Relaxed structures: amorphous Ti57La23Nb11Al9 oxide

A learned potential made each cell by melting and quenching, and DFT then relaxed it at 0 K.

A cell of the glass, with its volume free (Al3La7Nb4O63Ti19), relaxed in r2SCAN+rVV10:
96
Lattice="10.676 0 0 0 10.676 0 0 0 10.676" pbc="T T T"
Ti 3.13 7.968 0.195
O 1.328 8.526 0.354
O 2.608 0.626 0.529
O 6.493 4.746 0.52
Ti 2.904 4.905 0.586
O 1.541 3.655 0.72
O 4.576 6.758 0.726
O 5.725 0.064 1.157
O 8.581 3.347 1.27
O 6.654 8.469 1.456
O 2.353 6.575 1.64
Nb 8.465 8.052 1.553
O 8.433 6.132 1.762
O 3.404 9.13 1.821
La 7.585 1.232 1.928
O 0.417 1.53 2.024
O 3.738 4.635 2.209
Nb 7.273 4.6 2.288
Ti 1.302 8.105 2.314
O 8.792 9.843 2.293
Nb 2.522 0.418 2.437
O 2.744 2.318 2.53
Ti 5.196 9.595 2.473
O 10.294 7.607 2.561
O 0.149 4.959 2.74
O 1.011 9.885 2.67
Nb 0.999 3.328 2.956
Ti 3.845 6.382 2.962
O 6.513 2.989 3.124
O 5.931 5.763 3.07
O 4.16 0.356 3.326
O 4.927 7.953 3.632
Ti 10.565 0.639 3.737
Ti 9.662 6.076 3.663
O 2.373 7.581 3.807
O 7.998 7.712 3.842
O 6.397 10.121 3.925
O 8.295 4.807 3.974
O 8.625 0.962 4.079
La 4.252 2.958 4.182
Al 6.375 7.064 4.197
Ti 8.273 9.687 4.223
O 10.456 2.59 4.258
O 1.65 0.792 4.398
O 2.026 3.855 4.42
O 3.859 5.639 4.654
O 10.088 9.748 4.66
O 10.425 6.443 5.171
Ti 3.069 8.329 5.405
La 7.901 2.766 5.539
O 4.097 9.84 5.715
O 5.953 6.843 5.895
O 1.62 9.186 5.854
O 7.805 9.463 5.955
Ti 5.955 10.146 5.973
O 5.377 3.98 6.131
O 6.019 1.173 6.224
Ti 2.247 0.38 6.324
O 3.157 1.969 6.317
Ti 4.429 5.557 6.405
La 0.976 3.522 6.462
O 9.389 4.076 6.537
La 10.051 8.359 6.555
O 0.572 1.085 6.943
O 3.138 7.194 6.852
O 2.97 4.752 7.332
O 8.385 6.752 7.458
O 8.553 1.626 7.559
O 6.046 9.024 7.633
Ti 6.618 7.232 7.707
Al 9.225 5.221 7.824
O 0.331 5.479 7.993
O 2.628 10.368 7.972
La 4.53 2.938 8.134
O 5.41 5.791 8.168
Ti 1.847 6.51 8.165
Ti 9.943 0.89 8.293
O 9.511 9.769 8.411
O 0.875 8.041 8.491
O 4.99 0.864 9.122
O 8.242 4.432 9.056
O 2.447 2.065 9.206
Ti 3.397 0.18 9.484
O 10.361 2.581 9.491
O 6.666 7.338 9.599
La 6.665 9.866 9.747
O 2.581 6.385 9.797
Al 0.062 9.125 9.763
O 0.396 0.236 9.943
O 4.084 9.117 9.887
Ti 8.673 3.042 10.108
O 4.187 4.367 10.1
Ti 5.584 5.872 10.149
O 7.874 1.404 10.214
Ti 1.219 1.889 10.488
O 9.257 8.48 10.617

A cell of the glass, with its volume free (Al3La9Nb4O68Ti20), relaxed in r2SCAN+rVV10:
104
Lattice="10.9679 0 0 0 10.9679 0 0 0 10.9679" pbc="T T T"
Ti 3.974 5.381 0.083
O 10.481 4.517 0.307
Al 3.047 8.3 0.515
O 1.184 8.159 0.622
O 4.78 8.928 0.583
O 0.299 10.94 0.882
O 8.589 2.195 1.022
Ti 1.302 4.23 0.969
O 4.749 1.827 1.149
O 3.244 3.763 1.076
Ti 4.398 10.834 1.107
O 5.45 4.559 1.183
O 3.454 6.718 1.221
Ti 10.344 1.566 1.304
O 0.979 2.411 1.264
La 10.121 6.679 1.403
La 7.352 9.637 1.52
O 2.767 9.857 1.498
Ti 6.981 5.515 1.741
O 7.789 7.224 2.035
Ti 0.998 9.45 2.025
Al 4.702 3.253 2.236
O 1.022 5.34 2.302
O 10.056 8.969 2.53
O 8.022 4.479 2.676
O 5.189 10.555 2.651
O 7.635 0.598 2.931
Ti 8.036 2.279 2.864
O 10.097 1.855 3.122
O 6.134 2.691 3.217
O 5.909 6.148 3.33
O 1.63 8.185 3.314
La 3.009 6.129 3.421
O 1.095 10.682 3.611
O 3.952 3.879 3.779
O 7.425 9.131 3.868
Ti 7.257 7.385 3.977
Ti 9.604 9.084 4.361
Ti 0.34 1.075 4.472
O 9.052 7.068 4.455
La 5.74 0.504 4.637
O 1.747 2.233 4.668
O 9.576 10.9 4.842
O 8.131 2.549 4.894
La 6.332 4.366 4.918
O 3.493 7.736 5.013
Nb 2.129 9.113 5.055
O 3.255 10.569 5.157
O 1.896 5.045 5.28
Ti 3.026 3.299 5.443
O 0.112 8.877 5.384
O 6.805 7.063 5.793
O 4.257 2.049 6.031
O 5.813 9.77 6.123
O 10.509 3.385 6.235
O 8.684 8.951 6.215
O 0.579 0.43 6.315
O 8.32 4.894 6.289
Ti 8.87 6.615 6.394
O 4.528 4.649 6.464
Nb 8.767 2.912 6.635
Ti 0.806 4.837 6.697
Ti 9.956 10.531 6.726
O 10.605 6.307 6.782
O 6.662 2.819 7.005
O 2.2 8.831 6.973
Ti 6.942 8.787 6.952
La 3.881 6.941 7.135
O 2.223 3.379 7.206
La 2.839 0.517 7.348
O 8.945 1.035 7.293
Ti 5.268 3.604 7.875
O 2.006 5.863 7.936
O 8.244 7.165 8.146
O 5.74 7.817 8.218
O 10.117 9.481 8.26
O 6.347 4.972 8.432
O 7.283 9.894 8.465
O 4.517 10.352 8.538
O 8.6 3.3 8.689
O 0.289 4.212 8.654
Al 2.137 4.254 8.922
La 0.962 8.023 8.962
O 1.327 10.681 9.108
O 5.168 2.105 9.178
O 3.955 4.242 9.375
La 7.485 1.136 9.458
Nb 7.01 6.379 9.5
Ti 8.803 9.005 9.548
Nb 5.263 9.153 9.638
O 2.113 2.551 9.716
O 3.301 8.246 9.68
Ti 10.053 3.548 9.751
O 10.494 1.817 10.157
O 5.276 6.441 10.313
O 9.874 7.728 10.295
Ti 1.279 0.868 10.38
O 7.151 8.234 10.366
Ti 3.884 2.384 10.494
O 2.013 5.272 10.504
O 3.161 0.669 10.711
O 8.738 10.413 10.668
O 5.937 10.795 10.787
O 7.873 5.538 10.927

A cell of the glass, with its volume free (Al3La8Nb3O64Ti20), relaxed in r2SCAN+rVV10:
98
Lattice="10.8207 0 0 0 10.8207 0 0 0 10.8207" pbc="T T T"
La 2.084 3.419 0.09
Ti 3.065 7.483 0.155
Ti 5.718 6.13 0.307
La 5.919 2.061 0.438
O 10.362 2.932 0.527
O 10.31 10.707 0.616
O 2.26 0.93 0.785
La 6.505 9.355 0.942
O 3.887 5.822 1.141
O 5.941 4.488 1.2
O 9.418 6.172 1.168
O 1.12 5.297 1.465
O 3.982 2.98 1.702
Ti 0.106 7.045 1.758
O 6.572 7.005 1.826
O 2.148 7.839 1.888
Al 10.564 2.726 2.213
O 8.097 10.677 2.212
O 5.126 0.128 2.447
O 9.999 8.491 2.404
Ti 9.998 10.3 2.437
O 7.309 2.518 2.524
O 1.45 2.966 2.522
Ti 4.356 4.608 2.481
La 7.904 4.84 2.495
O 9.932 1.366 2.972
La 2.879 1.163 3.075
Ti 1.13 4.844 3.228
O 10.058 3.984 3.375
O 0.923 10.382 3.369
Ti 8.063 1.25 3.519
O 5.594 5.42 3.643
O 2.905 5.584 3.614
O 0.453 6.491 3.636
Al 6.128 7.195 3.626
Ti 2.732 7.469 3.578
O 6.791 8.9 3.746
O 4.471 7.97 3.751
Ti 5.484 10.262 4.033
O 4.018 3.363 4.335
O 9.354 10.216 4.411
O 6.689 0.635 4.69
O 7.605 6.872 4.784
O 3.903 10.621 4.833
O 7.338 4.226 4.905
O 1.882 8.316 4.977
Ti 0.351 9.624 4.974
O 1.194 4.091 5.098
Ti 8.286 8.81 5.139
O 8.761 2.087 5.164
Ti 5.572 3.918 5.265
Ti 10.119 3.272 5.404
O 10.005 8.22 5.638
Ti 2.861 4.005 5.946
Al 7.96 5.528 5.882
O 9.603 4.937 6.057
O 0.933 10.652 6.288
O 5.715 2.56 6.436
O 4.595 4.954 6.418
La 0.51 6.491 6.383
O 0.088 2.262 6.644
O 7.645 9.55 6.555
O 3.013 2.53 6.887
La 3.325 9.619 6.875
La 7.472 1.11 7.021
O 2.356 5.274 7.226
O 7.214 5.607 7.442
O 4.413 7.586 7.484
O 1.722 8.085 7.633
O 5.043 0.376 7.74
Ti 0.584 0.967 7.928
Ti 4.481 2.013 7.973
O 8.406 3.343 8.001
Ti 3.922 6.062 8.059
O 2.274 0.347 8.456
O 10.198 7.296 8.494
O 9.491 1.132 8.703
O 10.756 9.962 8.763
O 5.977 2.842 8.902
Nb 7.048 4.465 8.913
O 0.741 2.516 9.115
Ti 0.831 8.388 9.103
O 5.177 5.308 9.346
Nb 9.694 3.128 9.519
O 9.991 4.975 9.476
O 2.696 6.389 9.61
O 3.729 2.094 9.732
Nb 9.219 10.371 10.014
Ti 9.4 6.705 10.09
Ti 3.112 0.191 10.241
O 7.469 6.012 10.173
O 2.439 9.088 10.171
O 7.542 0.311 10.293
O 8.584 8.601 10.296
O 7.958 3.433 10.466
O 4.792 10.669 10.72
O 0.296 7.517 10.762
O 4.862 7.815 10.775

A cell of the glass, with its volume free (Al3La7Nb4O63Ti19), relaxed in r2SCAN+rVV10:
96
Lattice="10.6524 0 0 0 10.6524 0 0 0 10.6524" pbc="T T T"
O 8.638 2.492 0.046
O 5.366 2.99 0.079
O 3.262 7.832 0.072
O 9.029 9.827 0.072
O 10.044 6.837 0.49
Nb 1.234 7.114 0.528
Ti 8.123 0.853 0.57
O 0.871 1.014 0.67
O 1.032 9.002 0.744
O 3.077 2.129 0.907
O 1.007 3.957 0.948
Ti 4.856 1.354 1.032
Ti 8.426 8.1 0.955
La 9.277 4.522 1.14
Ti 5.157 4.562 1.235
O 6.57 0.787 1.605
O 3.591 10.519 1.612
Ti 0.041 10.434 1.696
O 6.907 4.405 1.801
La 4.706 8.516 1.876
O 7.057 8.941 1.865
O 1.806 6.281 1.987
O 9.146 0.741 2.133
O 8.285 6.606 2.249
O 5.411 6.22 2.321
O 3.681 4.51 2.37
O 9.64 8.885 2.469
O 4.595 1.888 2.846
Ti 1.683 4.349 2.753
Ti 2.773 1.121 2.854
O 1.26 10.539 3.122
O 1.811 2.664 3.258
O 10.562 4.667 3.295
Ti 7.171 5.722 3.303
Ti 7.11 10.327 3.343
O 3.538 7.704 3.752
O 5.479 10.014 3.907
Nb 4.37 5.656 3.976
O 0.578 7.477 4.016
O 7.955 4.259 4.151
Nb 9.567 8.455 4.293
O 7.527 1.049 4.526
O 2.401 5.217 4.454
O 6.121 6.659 4.542
O 3.095 0.615 4.597
O 5.231 4.193 4.573
O 7.744 8.97 4.558
Ti 9.577 4.364 4.85
O 10.124 10.346 4.836
O 8.916 6.583 4.862
Ti 2.102 7.315 4.881
Al 1.375 10.58 4.959
La 5.144 1.811 5.1
O 9.837 2.664 5.14
Al 9.115 1.09 5.382
O 3.888 6.461 5.834
O 1.826 9.008 5.78
La 5.48 8.359 5.939
O 1.165 1.136 6.251
O 3.384 3.185 6.261
O 9.862 8.395 6.345
Ti 2.804 4.946 6.486
O 1.417 6.438 6.554
Ti 9.025 6.732 6.712
O 9.479 4.907 6.817
O 8.777 1.03 7.105
O 6.059 10.281 7.199
Nb 2.188 2.061 7.432
O 1.366 4.017 7.404
O 7.467 7.37 7.393
Ti 0.953 8.295 7.416
O 3.561 0.795 7.8
O 5.712 2.532 7.946
O 3.839 5.25 8.012
O 10.207 7.021 8.248
O 2.647 8.24 8.248
Ti 0.343 5.295 8.349
La 8.631 9.729 8.289
La 8.212 2.966 8.395
O 0.415 9.618 8.445
Ti 5.532 0.737 8.505
O 5.188 7.524 8.544
O 6.676 4.876 8.757
Al 6.68 6.631 8.863
O 1.107 1.732 8.973
Ti 4.831 3.927 9.04
Ti 3.602 6.895 9.135
O 3.154 3.14 9.254
O 7.25 0.738 9.391
O 9.958 4.388 9.417
O 1.681 6.038 9.556
La 2.407 10.193 9.844
O 4.767 0.184 10.106
O 7.507 7.446 10.185
O 4.651 5.457 10.366
Ti 1.729 2.652 10.543

A cell of the glass, with its volume free (Al4La8Nb4O66Ti19), relaxed in r2SCAN+rVV10:
101
Lattice="10.7625 0 0 0 10.7625 0 0 0 10.7625" pbc="T T T"
O 10.085 7.252 0.26
Ti 4.241 8.694 0.336
O 5.878 4.44 0.378
O 5.206 7.068 0.616
O 2.177 1.057 0.914
O 2.823 3.558 0.93
O 1.239 9.719 1.102
O 4.284 10.436 1.083
Al 9.124 4.156 1.227
O 0.109 4.495 1.421
O 7.177 -0.001 1.453
Ti 10.582 8.61 1.512
O 10.542 1.385 1.673
Nb 1.363 2.748 1.713
La 7.444 7.695 1.737
O 5.086 2.096 1.77
O 2.847 5.921 1.871
O 8.35 5.527 2.029
Nb 5.656 0.475 2.435
La 4.618 4.419 2.352
O 0.667 7.152 2.415
O 3.27 8.637 2.423
O 8.521 3.153 2.534
O 9.232 9.132 2.509
Ti 2.461 10.607 2.465
O 2.296 1.702 3.165
Ti 2.546 7.069 3.197
Ti 0.317 5.422 3.281
O 5.965 8.892 3.262
La 8.927 0.819 3.404
O 1.106 3.676 3.493
O 1.115 10.087 3.553
Ti 8.062 4.604 3.745
O 4.092 10.637 3.738
O 6.572 1.052 3.955
O 6.268 4.501 3.983
Al 4.283 8.828 4.012
O 7.588 6.902 4.079
O 4.179 6.808 4.165
O 9.739 5.305 4.444
O 1.55 6.003 4.453
O 4.015 3.549 4.606
Ti 2.376 2.89 4.798
O 8.527 3.006 4.946
Ti 6.888 8.264 4.925
O 2.577 8.432 4.957
O 7.894 9.79 5.146
Ti 0.867 9.47 5.329
O 10.255 0.138 5.515
Al 5.448 4.345 5.602
O 10.576 8.144 5.665
O 5.061 8.789 5.691
O 2.755 1.356 5.795
La 5.207 0.718 5.959
Ti 3.438 7.087 6.113
O 1.769 3.944 6.182
O 7.203 5.014 6.248
O 5.982 2.845 6.407
Ti 7.878 3.038 6.561
O 4.324 5.369 6.58
La 10.655 5.958 6.616
Ti 8.87 10.409 6.59
O 6.952 7.676 6.738
O 1.629 9.957 6.997
O 8.174 1.273 7.097
O 2.099 6.417 7.068
Ti 2.256 0.968 7.514
O 9.211 3.857 7.648
O 6.466 10.16 7.602
O 0.561 1.952 7.658
Ti 2.715 4.508 7.706
Ti 7.266 6.098 7.721
O 3.624 8.273 7.661
Ti 5.509 8.671 7.808
O 3.89 0.468 8.041
O 9.187 9.49 8.12
O 3.036 2.85 8.288
O 8.945 6.581 8.298
Ti 2.015 8.915 8.604
O 0.9 4.625 8.686
O 5.858 7.004 8.715
O 6.532 4.715 8.818
O 0.622 7.853 8.757
Nb 10.419 2.948 8.861
O 1.646 10.702 9.342
O 3.554 5.357 9.405
Ti 9.378 8.082 9.425
O 9.662 1.26 9.595
O 5.188 9.297 9.691
La 7.579 10.754 9.723
O 6.335 1.975 9.791
Ti 5.215 5.775 9.935
Al 6.991 3.55 10.057
La 4.028 1.727 10.241
O 2.747 8.154 10.247
O 7.782 8.319 10.168
O 0.796 2.577 10.429
O 8.719 3.71 10.371
La 1.469 6.011 10.626
Nb 0.364 0.478 10.745
O 9.883 9.76 10.686

A cell of the glass, with its volume free (Al2La8Nb4O65Ti20), relaxed in r2SCAN+rVV10:
99
Lattice="10.747 0 0 0 10.747 0 0 0 10.747" pbc="T T T"
Ti 9.024 0.137 0.017
O 1.909 9.592 0.115
O 8.359 1.802 0.284
O 8.531 6.713 0.279
O 0.047 0.705 0.402
O 7.669 4.321 0.547
Ti 5.102 8.341 0.634
O 2.02 5.512 1.115
Ti 3.946 5.504 1.163
Al 1.555 0.288 1.292
La 4.197 2.13 1.302
O 5.652 6.461 1.287
O 3.411 7.788 1.323
Ti 9.424 8.125 1.301
O 0.353 7.455 1.55
O 10.073 4.765 1.713
Ti 7.312 5.826 1.792
O 6.195 9.046 1.817
O 8.684 9.934 1.766
O 1.534 1.968 2.001
O 6.342 1.21 2.059
O 3.184 10.706 2.25
La 8.482 2.798 2.49
O 4.206 4.416 2.49
Ti 0.847 5.646 2.468
Ti 2.106 8.594 2.538
O 0.764 9.874 2.512
O 8.433 7.101 2.716
Nb 6.922 10.478 2.942
O 7.182 4.585 3.012
O 1.807 7.07 3.488
O 1.571 4.388 3.618
O 3.575 2.157 3.706
Ti 1.517 2.459 3.658
O 8.202 0.823 3.832
O 10.407 2.562 3.978
Ti 3.505 0.32 4.06
O 2.905 9.165 4.197
O 5.381 10.532 4.176
O 4.304 6.49 4.435
La 10.12 10.386 4.427
O 7.779 8.956 4.451
O 1.67 0.733 4.623
O 9.927 5.465 4.558
Ti 8.421 7.158 4.651
La 3.867 4.331 4.919
O 10.361 8.131 5.03
O 7.034 6.249 5.074
Ti 3.145 7.543 5.134
Ti 10.539 3.968 5.33
O 1.67 3.112 5.706
O 5.658 3.091 6.038
O 3.643 1.007 6.117
O 1.948 6.539 6.09
La 6.206 9.508 6.126
O 9.072 3.11 6.179
O 10.71 0.822 6.375
Nb 0.092 7.011 6.474
O 4.184 8.304 6.541
Ti 1.702 1.427 6.607
O 8.264 10.685 6.666
O 8.883 6.816 6.751
La 7.319 4.731 6.874
O 0.016 5.022 6.95
Ti 4.899 1.873 7.155
Nb 9.026 1.434 7.342
O 4.579 5.657 7.369
O 6.505 7.624 7.492
O 5.428 0.222 7.966
O 0.748 2.599 7.969
O 0.269 8.035 7.956
O 7.4 2.182 8.079
O 3.765 2.893 8.082
Nb 4.747 7.385 8.215
O 1.923 0.429 8.277
Ti 0.58 4.362 8.606
O 2.199 4.982 8.731
O 3.288 8.634 8.846
Ti 4.118 4.552 8.929
La 8.435 7.96 8.897
O 9.828 0.868 8.967
O 8.799 4.09 9.047
O 6.082 4.368 8.976
Al 6.018 0.236 9.631
O 10.524 5.909 9.573
Ti 2.985 10.303 9.587
Ti 0.786 1.673 9.674
O 7.587 10.212 9.721
Ti 7.197 3.126 9.794
O 3.992 6.362 9.788
O 5.918 8.015 9.786
La 1.616 7.326 10.057
O 5.84 1.909 10.173
O 0.237 3.379 10.265
O 2.465 1.269 10.547
O 9.825 8.951 10.465
O 4.67 10.235 10.549
Ti 9.485 4.85 10.643
O 4.085 4.065 10.731
